Relaxed crystal structures

LaTc2Ge2 (C2/m), relaxed in r2SCAN:
{"group": "C2/m", "cell": {"a": 22.076, "b": 4.188, "c": 4.262, "beta": 100.84}, "sites": [["La", "4i", 0.1593, 0, 0.3968], ["Tc", "4i", 0.0331, 0, 0.7823], ["Tc", "4i", 0.4652, 0, 0.7161], ["Ge", "4i", 0.2793, 0, 0.0808], ["Ge", "4i", 0.3988, 0, 0.1497]]}

LaTc2Ge2 (I4/mmm), relaxed in r2SCAN:
{"group": "I4/mmm", "cell": {"a": 4.201, "c": 10.988}, "sites": [["La", "2a", 0, 0, 0], ["Tc", "4d", 0, 0.5, 0.25], ["Ge", "4e", 0, 0, 0.3757]]}
